Relaxed structures from a DFT study of Si2Cl6 adsorbed on fluorinated monoclinic HfO2(-111), with 18.3 F per nm²

They can include metastable forms and reference structures, such as a clean host or a free molecule. Learned potentials proposed many of the starting structures, and made any amorphous part.

A slab (Cl6F48Hf36O48Si2), relaxed in r2SCAN+rVV10 with the first 48 atoms held:
140
Lattice="11.8704 0 0 -4.9449 11.0328 0 0 0 32" pbc="T T F"
F 9.338 1.95 5.002
F 3.736 5.632 5
F -1.868 9.308 5
F 0.893 5.012 5.549
F 6.496 1.331 5.55
F 7.156 8.689 5.55
F 2.478 2.905 5.79
F 8.741 6.584 5.793
F 3.136 10.257 5.793
F -0.059 2.375 5.91
F 6.208 6.051 5.912
F 0.603 9.726 5.913
F 7.902 3.656 6.112
F 2.297 7.333 6.113
F -3.308 11.009 6.113
F 10.588 0.273 6.436
F 4.982 3.952 6.436
F -0.624 7.63 6.437
O 4.238 0.622 6.831
Hf 9.644 2.478 6.787
O -1.368 4.301 6.831
Hf 4.039 6.155 6.787
O 4.898 7.978 6.832
Hf -1.566 9.832 6.787
Hf 6.326 0.195 7.047
Hf 0.721 3.875 7.045
Hf 6.986 7.552 7.046
Hf 3.796 2.488 7.232
Hf -1.809 6.166 7.234
Hf 4.457 9.844 7.234
F 8.348 0.873 7.5
F 2.743 4.551 7.499
F -2.862 8.229 7.502
Hf 0.484 0.349 7.714
Hf 6.749 4.027 7.713
Hf 1.143 7.705 7.713
F 1.806 2.053 7.871
O 5.873 2.157 7.941
F 8.072 5.729 7.873
O 0.267 5.835 7.941
F 2.467 9.407 7.875
O 6.533 9.512 7.942
O -0.677 2.062 8.205
O 5.588 5.74 8.205
O -0.017 9.419 8.206
O 8.494 3.226 8.455
O 2.889 6.904 8.455
O -2.716 10.583 8.455
O 3.811 2.912 9.171
O -1.794 6.593 9.171
O 4.472 10.268 9.173
O 6.603 0.203 9.482
O 0.996 3.879 9.477
O 7.26 7.557 9.477
O 0.211 0.251 9.816
O 6.477 3.927 9.816
O 0.871 7.606 9.815
Hf 5.504 1.972 10.089
Hf -0.102 5.65 10.088
Hf 6.165 9.326 10.089
O 4.212 0.419 10.27
Hf -0.293 2.311 10.294
O -1.395 4.097 10.262
Hf 5.972 5.989 10.297
O 4.871 7.774 10.271
Hf 0.368 9.666 10.299
O 9.631 1.684 10.535
Hf 8.53 3.471 10.512
O 4.026 5.361 10.534
Hf 2.924 7.146 10.513
O -1.578 9.04 10.537
Hf -2.68 10.825 10.515
Hf 8.344 0.129 10.719
Hf 2.737 3.808 10.716
Hf -2.869 7.487 10.716
O 1.76 1.851 10.989
O 8.023 5.532 10.985
O 2.42 9.204 10.989
O 7.246 1.902 11.338
O 1.638 5.579 11.33
O -3.966 9.258 11.33
O 4.433 2.866 11.639
O -1.177 6.54 11.638
O 5.092 10.215 11.642
O -0.262 2.56 12.348
O 6 6.224 12.354
O 0.397 9.905 12.355
O 2.654 0.053 12.607
O 8.927 3.74 12.598
O 3.311 7.398 12.608
F 0.171 0.051 12.938
O 2.367 3.62 12.857
F 6.443 3.724 12.944
O -3.24 7.3 12.857
F 0.829 7.404 12.931
O 3.023 10.967 12.857
Hf 1.492 1.757 13.086
Hf 7.757 5.438 13.084
Hf 2.149 9.107 13.089
F 5.491 1.215 13.313
F -0.11 4.894 13.309
F 6.158 8.564 13.314
Hf 4.447 3.282 13.577
Hf -1.161 6.959 13.574
Hf 5.107 10.633 13.577
Hf 7.518 1.89 13.757
Hf 1.913 5.575 13.767
Hf -3.693 9.25 13.776
O 9.606 1.474 13.925
Hf -1.411 3.295 14.02
O 4.005 5.148 13.974
Hf 4.854 6.973 14.038
O -1.602 8.827 13.97
Hf -0.751 10.652 14.037
F 3.246 1.833 14.383
F -2.356 5.507 14.379
F 3.913 9.178 14.38
F 0.32 2.109 14.681
F 6.606 5.796 14.694
F 0.994 9.47 14.694
F 8.338 3.368 14.902
F 2.712 7.062 14.911
F -2.889 10.74 14.912
F 5.782 2.86 15.013
F 0.183 6.539 15.002
F 6.449 10.207 15.008
F 7.352 0.737 15.244
F 1.754 4.423 15.256
F 8.021 8.097 15.262
F 4.516 0.158 15.816
F -1.04 3.871 15.794
F 5.174 7.501 15.82
Cl 9.671 1.31 17.289
Cl 8.588 5.015 17.722
Cl 0.984 2.188 17.811
Cl -0.076 5.836 18.14
Si -0.916 2.34 18.513
Si -1.57 4.598 18.744
Cl 10.872 1.448 20.34
Cl -1.927 4.941 20.719

A slab (Cl6F48Hf36O48Si2), relaxed in r2SCAN+rVV10 with the first 48 atoms held:
140
Lattice="11.8704 0 0 -4.9449 11.0328 0 0 0 32" pbc="T T F"
F 9.338 1.95 5.002
F 3.736 5.632 5
F -1.868 9.308 5
F 0.893 5.012 5.549
F 6.496 1.331 5.55
F 7.156 8.689 5.55
F 2.478 2.905 5.79
F 8.741 6.584 5.793
F 3.136 10.257 5.793
F -0.059 2.375 5.91
F 6.208 6.051 5.912
F 0.603 9.726 5.913
F 7.902 3.656 6.112
F 2.297 7.333 6.113
F -3.308 11.009 6.113
F 10.588 0.273 6.436
F 4.982 3.952 6.436
F -0.624 7.63 6.437
O 4.238 0.622 6.831
Hf 9.644 2.478 6.787
O -1.368 4.301 6.831
Hf 4.039 6.155 6.787
O 4.898 7.978 6.832
Hf -1.566 9.832 6.787
Hf 6.326 0.195 7.047
Hf 0.721 3.875 7.045
Hf 6.986 7.552 7.046
Hf 3.796 2.488 7.232
Hf -1.809 6.166 7.234
Hf 4.457 9.844 7.234
F 8.348 0.873 7.5
F 2.743 4.551 7.499
F -2.862 8.229 7.502
Hf 0.484 0.349 7.714
Hf 6.749 4.027 7.713
Hf 1.143 7.705 7.713
F 1.806 2.053 7.871
O 5.873 2.157 7.941
F 8.072 5.729 7.873
O 0.267 5.835 7.941
F 2.467 9.407 7.875
O 6.533 9.512 7.942
O -0.677 2.062 8.205
O 5.588 5.74 8.205
O -0.017 9.419 8.206
O 8.494 3.226 8.455
O 2.889 6.904 8.455
O -2.716 10.583 8.455
O 3.81 2.912 9.171
O -1.794 6.591 9.172
O 4.472 10.269 9.172
O 6.602 0.202 9.481
O 0.995 3.878 9.479
O 7.261 7.557 9.478
O 0.212 0.252 9.816
O 6.477 3.928 9.816
O 0.87 7.606 9.815
Hf 5.503 1.972 10.089
Hf -0.102 5.65 10.09
Hf 6.164 9.326 10.088
O 4.212 0.419 10.272
Hf -0.292 2.311 10.297
O -1.395 4.097 10.27
Hf 5.971 5.989 10.295
O 4.87 7.774 10.267
Hf 0.368 9.666 10.298
O 9.631 1.683 10.536
Hf 8.53 3.469 10.513
O 4.026 5.36 10.533
Hf 2.924 7.146 10.513
O -1.579 9.04 10.535
Hf -2.68 10.826 10.514
Hf 8.344 0.128 10.717
Hf 2.737 3.808 10.717
Hf -2.867 7.489 10.715
O 1.761 1.85 10.991
O 8.025 5.531 10.984
O 2.419 9.203 10.988
O 7.245 1.902 11.335
O 1.639 5.579 11.329
O -3.966 9.26 11.329
O 4.433 2.866 11.639
O -1.175 6.543 11.639
O 5.092 10.214 11.639
O -0.258 2.559 12.351
O 5.998 6.228 12.35
O 0.395 9.902 12.355
O 2.652 0.047 12.609
O 8.911 3.728 12.607
O 3.312 7.402 12.607
F 0.17 0.05 12.939
O 2.368 3.619 12.86
F 6.44 3.728 12.945
O -3.24 7.304 12.855
F 0.831 7.399 12.942
O 3.024 10.966 12.851
Hf 1.491 1.756 13.09
Hf 7.754 5.441 13.077
Hf 2.149 9.107 13.089
F 5.493 1.214 13.31
F -0.106 4.894 13.308
F 6.158 8.567 13.317
Hf 4.448 3.281 13.576
Hf -1.16 6.96 13.577
Hf 5.104 10.631 13.575
Hf 7.524 1.892 13.756
Hf 1.913 5.571 13.773
Hf -3.69 9.255 13.769
O 9.612 1.471 13.923
Hf -1.411 3.297 14.025
O 4.005 5.149 13.974
Hf 4.854 6.975 14.037
O -1.602 8.828 13.974
Hf -0.748 10.652 14.038
F 3.251 1.828 14.381
F -2.359 5.499 14.357
F 3.909 9.178 14.382
F 0.33 2.114 14.692
F 6.607 5.8 14.689
F 0.993 9.468 14.694
F 8.347 3.349 14.926
F 2.711 7.06 14.912
F -2.89 10.742 14.913
F 5.782 2.857 15.012
F 0.171 6.535 15.015
F 6.444 10.214 15.011
F 7.357 0.725 15.231
F 1.757 4.423 15.264
F 8.018 8.105 15.259
F 4.522 0.16 15.817
F -1.049 3.892 15.783
F 5.175 7.501 15.82
Cl 10.062 1.204 17.266
Cl 8.701 5.708 17.431
Cl 6.994 2.23 18.069
Si 8.95 2.28 18.61
Cl -0.247 4.722 18.741
Si 9.607 4.523 18.82
Cl 9.192 1.39 20.422
Cl 8.942 5.116 20.652

A slab (Cl6F48Hf36O48Si2), relaxed in r2SCAN+rVV10 with the first 48 atoms held:
140
Lattice="11.8704 0 0 -4.9449 11.0328 0 0 0 32" pbc="T T F"
F 9.338 1.95 5.002
F 3.736 5.632 5
F -1.868 9.308 5
F 0.893 5.012 5.549
F 6.496 1.331 5.55
F 7.156 8.689 5.55
F 2.478 2.905 5.79
F 8.741 6.584 5.793
F 3.136 10.257 5.793
F -0.059 2.375 5.91
F 6.208 6.051 5.912
F 0.603 9.726 5.913
F 7.902 3.656 6.112
F 2.297 7.333 6.113
F -3.308 11.009 6.113
F 10.588 0.273 6.436
F 4.982 3.952 6.436
F -0.624 7.63 6.437
O 4.238 0.622 6.831
Hf 9.644 2.478 6.787
O -1.368 4.301 6.831
Hf 4.039 6.155 6.787
O 4.898 7.978 6.832
Hf -1.566 9.832 6.787
Hf 6.326 0.195 7.047
Hf 0.721 3.875 7.045
Hf 6.986 7.552 7.046
Hf 3.796 2.488 7.232
Hf -1.809 6.166 7.234
Hf 4.457 9.844 7.234
F 8.348 0.873 7.5
F 2.743 4.551 7.499
F -2.862 8.229 7.502
Hf 0.484 0.349 7.714
Hf 6.749 4.027 7.713
Hf 1.143 7.705 7.713
F 1.806 2.053 7.871
O 5.873 2.157 7.941
F 8.072 5.729 7.873
O 0.267 5.835 7.941
F 2.467 9.407 7.875
O 6.533 9.512 7.942
O -0.677 2.062 8.205
O 5.588 5.74 8.205
O -0.017 9.419 8.206
O 8.494 3.226 8.455
O 2.889 6.904 8.455
O -2.716 10.583 8.455
O 3.811 2.912 9.171
O -1.794 6.593 9.171
O 4.471 10.268 9.173
O 6.603 0.203 9.482
O 0.997 3.879 9.477
O 7.26 7.557 9.477
O 0.211 0.251 9.816
O 6.477 3.927 9.816
O 0.87 7.606 9.815
Hf 5.504 1.972 10.09
Hf -0.102 5.65 10.088
Hf 6.164 9.326 10.089
O 4.212 0.419 10.271
Hf -0.292 2.311 10.294
O -1.395 4.097 10.262
Hf 5.972 5.988 10.297
O 4.871 7.774 10.271
Hf 0.368 9.665 10.299
O 9.631 1.684 10.536
Hf 8.53 3.471 10.512
O 4.026 5.36 10.534
Hf 2.924 7.146 10.513
O -1.578 9.039 10.537
Hf -2.68 10.825 10.514
Hf 8.344 0.129 10.719
Hf 2.737 3.808 10.716
Hf -2.869 7.487 10.715
O 1.76 1.851 10.989
O 8.023 5.532 10.985
O 2.42 9.203 10.989
O 7.246 1.902 11.338
O 1.639 5.579 11.33
O -3.966 9.258 11.329
O 4.433 2.866 11.639
O -1.178 6.54 11.637
O 5.092 10.215 11.642
O -0.262 2.559 12.349
O 6 6.224 12.354
O 0.397 9.904 12.355
O 2.655 0.052 12.608
O 8.927 3.74 12.598
O 3.311 7.399 12.608
F 0.172 0.05 12.937
O 2.367 3.62 12.857
F 6.443 3.724 12.943
O -3.24 7.3 12.858
F 0.829 7.403 12.931
O 3.023 10.966 12.856
Hf 1.492 1.757 13.087
Hf 7.757 5.438 13.084
Hf 2.15 9.106 13.09
F 5.49 1.214 13.312
F -0.11 4.893 13.308
F 6.158 8.563 13.314
Hf 4.447 3.282 13.577
Hf -1.161 6.959 13.573
Hf 5.107 10.633 13.576
Hf 7.518 1.889 13.756
Hf 1.913 5.574 13.767
Hf -3.693 9.25 13.778
O 9.606 1.473 13.925
Hf -1.411 3.295 14.02
O 4.004 5.148 13.975
Hf 4.854 6.973 14.037
O -1.602 8.826 13.972
Hf -0.751 10.651 14.037
F 3.246 1.833 14.384
F -2.356 5.506 14.378
F 3.912 9.179 14.381
F 0.32 2.107 14.682
F 6.606 5.795 14.694
F 0.994 9.468 14.694
F 8.338 3.368 14.901
F 2.711 7.062 14.911
F -2.889 10.74 14.913
F 5.782 2.859 15.012
F 0.183 6.539 15.002
F 6.45 10.207 15.008
F 7.351 0.736 15.243
F 1.753 4.423 15.256
F 8.021 8.097 15.264
F 4.517 0.158 15.815
F -1.041 3.872 15.793
F 5.175 7.501 15.819
Cl 9.668 1.307 17.289
Cl 8.563 5.003 17.712
Cl 0.974 2.201 17.82
Cl -0.108 5.846 18.142
Si -0.928 2.344 18.518
Si -1.597 4.599 18.743
Cl 10.86 1.452 20.344
Cl -1.963 4.941 20.716
